Relaxed surfaces of Co5Ni7 (Cmmm)

Miller indices refer to the conventional cell with roughly a = 5.0 Å, b = 14.9 Å, c = 3.5 Å. A slab's termination, or an adsorbate's site, needn't be the most stable one. Unless it was free, the lattice is the bulk crystal's, which may come from another functional.

A (061) slab (30 Co and 42 Ni atoms, net moment 86.4 μB), relaxed in r2SCAN:
72
Lattice="4.9041 0 0 2.452 12.8653 0 0 0 24.1033" pbc="T T F"
Ni 4.904 2.844 7.045
Ni 3.686 9.252 7.029
Ni 6.122 9.252 7.029
Ni 4.904 11.376 7.007
Co 1.225 0.671 7.088
Co 3.68 0.671 7.088
Co 2.452 2.811 7.059
Ni 1.213 4.965 7.056
Ni 3.691 4.965 7.056
Co 2.452 7.108 7.084
Ni 4.904 7.117 7.052
Co 2.452 11.392 7.079
Ni 1.234 2.082 9.035
Ni 3.671 2.082 9.035
Co 2.452 4.237 9.031
Ni 4.904 4.222 9.04
Ni 1.233 6.365 9.033
Ni 3.671 6.365 9.033
Co 2.452 8.516 9.007
Ni 4.904 8.53 9.047
Co 3.679 10.662 9.008
Co 6.129 10.662 9.008
Ni 2.452 12.796 9.048
Co 4.904 12.804 8.993
Co 2.452 1.338 11.043
Co 3.677 7.774 11.04
Co 6.131 7.774 11.04
Ni 2.452 9.918 11.023
Co 4.904 9.919 11.044
Ni 4.904 1.34 11.056
Ni 1.231 3.481 11.051
Ni 3.673 3.481 11.051
Co 2.452 5.633 11.052
Ni 4.904 5.628 11.051
Ni 3.686 12.061 11.05
Ni 6.122 12.061 11.05
Ni 2.452 11.331 13.047
Ni 1.234 0.609 13.053
Ni 3.67 0.609 13.053
Co 2.452 2.752 13.059
Ni 4.904 2.753 13.08
Co 1.225 4.897 13.063
Co 3.679 4.897 13.063
Ni 2.452 7.043 13.053
Co 4.904 7.038 13.051
Ni 3.683 9.19 13.052
Ni 6.125 9.19 13.052
Co 4.904 11.333 13.06
Co 1.227 2.008 15.095
Co 3.677 2.008 15.095
Ni 2.452 4.141 15.056
Co 4.904 4.155 15.096
Ni 1.219 6.306 15.07
Ni 3.685 6.306 15.07
Ni 2.452 8.448 15.063
Co 4.904 8.434 15.073
Ni 3.686 10.588 15.068
Ni 6.123 10.588 15.068
Ni 2.452 12.74 15.055
Co 4.904 12.732 15.111
Co 4.904 1.279 17.024
Co 4.904 5.563 17.019
Ni 3.665 7.706 17.048
Ni 6.143 7.706 17.048
Co 4.904 9.86 17.045
Co 3.677 12 17.015
Co 6.132 12 17.015
Ni 2.452 1.295 17.097
Ni 1.234 3.419 17.075
Ni 3.67 3.419 17.075
Ni 2.452 5.554 17.051
Ni 2.452 9.827 17.058

A (201) slab (30 Co and 42 Ni atoms, net moment 86 μB), relaxed in r2SCAN:
72
Lattice="8.5266 0 0 4.2188 7.4098 0 0 0 24.0873" pbc="T T F"
Ni 2.826 0.018 7.025
Ni 7.099 0.019 7.041
Ni 9.217 1.25 7.041
Ni 4.943 3.734 7.036
Ni 7.055 4.961 7.036
Ni 11.332 4.963 7.025
Ni 4.924 6.197 7.047
Co 4.953 1.259 7.083
Co 2.821 2.497 7.078
Co 7.08 2.488 7.069
Co 9.201 3.728 7.083
Co 9.18 6.193 7.078
Ni 1.4 0.039 9.04
Ni 5.657 0.043 9.03
Co 3.516 1.277 9.017
Ni 7.783 1.28 9.027
Ni 5.641 2.536 9.024
Ni 9.909 2.515 9.03
Co 3.485 3.746 8.997
Ni 7.751 3.763 9.024
Co 5.623 4.995 9.01
Co 9.896 4.986 9.017
Co 7.766 6.234 8.997
Ni 12.019 6.213 9.04
Co 4.224 0.065 11.039
Co 8.485 0.072 11.032
Co 2.092 1.302 11.041
Ni 6.352 1.307 11.044
Ni 4.202 2.535 11.035
Ni 8.467 2.537 11.044
Ni 6.329 3.779 11.043
Co 10.599 3.771 11.039
Ni 4.196 5.011 11.034
Ni 8.463 5.012 11.035
Ni 6.314 6.243 11.034
Co 10.579 6.237 11.041
Ni 7.061 0.088 13.044
Co 4.909 1.322 13.046
Ni 9.175 1.317 13.044
Co 2.777 2.559 13.048
Co 9.167 3.798 13.046
Ni 4.89 6.255 13.044
Co 9.148 6.263 13.048
Ni 2.799 0.089 13.052
Co 7.043 2.552 13.055
Ni 4.905 3.792 13.053
Ni 7.024 5.023 13.053
Ni 11.283 5.022 13.052
Ni 5.601 2.585 15.047
Ni 7.728 3.821 15.047
Ni 1.36 0.088 15.063
Ni 5.618 0.109 15.057
Co 3.485 1.347 15.071
Ni 7.745 1.345 15.06
Ni 9.871 2.581 15.057
Co 3.454 3.8 15.09
Co 5.597 5.039 15.077
Co 9.851 5.048 15.071
Co 7.734 6.289 15.09
Ni 11.996 6.272 15.063
Co 4.18 0.128 17.01
Co 8.447 0.137 17.018
Co 2.048 1.366 17.005
Ni 6.311 1.375 17.046
Ni 8.428 2.606 17.046
Ni 6.296 3.837 17.041
Co 10.566 3.841 17.01
Co 10.545 6.306 17.005
Ni 4.175 2.607 17.063
Ni 4.165 5.073 17.052
Ni 8.415 5.072 17.063
Ni 6.276 6.301 17.052

A (041) slab (25 Co and 35 Ni atoms, net moment 72.2 μB), relaxed in r2SCAN with the first 24 atoms held:
60
Lattice="4.9041 0 0 2.452 10.1858 0 0 0 26.3097" pbc="T T F"
Co 2.452 2.909 10.825
Ni 4.904 2.909 10.825
Ni 1.233 0.81 11.252
Ni 3.671 0.81 11.252
Ni 2.452 8.887 11.669
Co 4.904 8.885 11.667
Co 3.678 6.789 12.097
Co 6.13 6.789 12.097
Co 2.452 4.694 12.527
Ni 4.904 4.692 12.525
Ni 1.233 2.583 12.942
Ni 3.671 2.583 12.942
Co 2.452 0.484 13.369
Ni 4.904 0.484 13.369
Ni 3.686 8.57 13.796
Ni 6.123 8.57 13.796
Ni 2.452 6.461 14.213
Co 4.904 6.459 14.211
Co 1.226 4.364 14.641
Co 3.678 4.364 14.641
Co 2.452 2.268 15.071
Ni 4.904 2.266 15.069
Ni 1.233 0.157 15.486
Ni 3.671 0.157 15.486
Co 1.206 1.374 7.138
Co 3.698 1.374 7.138
Co 2.452 9.489 7.514
Ni 4.904 9.509 7.462
Ni 3.687 7.421 7.878
Ni 6.121 7.421 7.878
Co 2.452 5.34 8.347
Ni 4.904 5.341 8.319
Ni 1.231 3.246 8.667
Ni 3.673 3.246 8.667
Co 2.452 1.152 9.13
Ni 4.904 1.124 9.153
Co 3.68 9.202 9.556
Co 6.128 9.202 9.556
Co 2.452 7.107 9.959
Ni 4.904 7.108 9.99
Ni 1.231 4.993 10.406
Ni 3.673 4.993 10.406
Ni 2.452 8.25 15.902
Co 4.904 8.245 15.919
Ni 3.683 6.152 16.331
Ni 6.125 6.152 16.331
Ni 2.452 4.032 16.733
Co 4.904 4.038 16.769
Co 1.228 1.934 17.167
Co 3.676 1.934 17.167
Ni 2.452 9.987 17.631
Co 4.904 10.005 17.686
Ni 3.672 7.902 17.997
Ni 6.136 7.902 17.997
Ni 2.452 5.804 18.417
Co 4.904 5.805 18.382
Ni 1.232 3.721 18.849
Ni 3.672 3.721 18.849
Co 4.904 1.638 19.15
Ni 2.452 1.676 19.21

A (010) slab (20 Co and 28 Ni atoms, net moment 57.6 μB), relaxed in r2SCAN:
48
Lattice="4.9041 0 0 0 7.0294 0 0 0 28.7629" pbc="T T F"
Co 0 0 7.175
Ni 2.452 0 7.168
Ni 1.227 1.773 8.257
Ni 3.677 1.773 8.257
Ni 1.227 5.257 8.257
Ni 3.677 5.257 8.257
Co 0 3.515 9.42
Ni 2.452 3.515 9.436
Co 0 0 9.456
Ni 2.452 0 9.525
Co 1.224 1.772 10.701
Co 3.68 1.772 10.701
Co 1.224 5.258 10.701
Co 3.68 5.258 10.701
Ni 0 0 11.916
Co 2.452 0 11.92
Ni 0 3.515 11.916
Co 2.452 3.515 11.911
Ni 1.232 1.755 13.157
Ni 3.672 1.755 13.157
Ni 1.232 5.274 13.157
Ni 3.672 5.274 13.157
Ni 0 0 14.383
Co 2.452 0 14.39
Ni 0 3.515 14.38
Co 2.452 3.515 14.373
Ni 1.232 1.76 15.606
Ni 3.672 1.76 15.606
Ni 1.232 5.27 15.606
Ni 3.672 5.27 15.606
Ni 0 0 16.847
Ni 0 3.515 16.847
Co 2.452 3.515 16.843
Co 2.452 0 16.852
Co 1.224 1.743 18.062
Co 3.68 1.743 18.062
Co 1.224 5.286 18.062
Co 3.68 5.286 18.062
Ni 2.452 3.515 19.238
Co 0 0 19.343
Ni 2.452 0 19.327
Co 0 3.515 19.307
Ni 1.227 1.742 20.506
Ni 3.677 1.742 20.506
Ni 1.227 5.288 20.506
Ni 3.677 5.288 20.506
Co 0 3.515 21.588
Ni 2.452 3.515 21.595
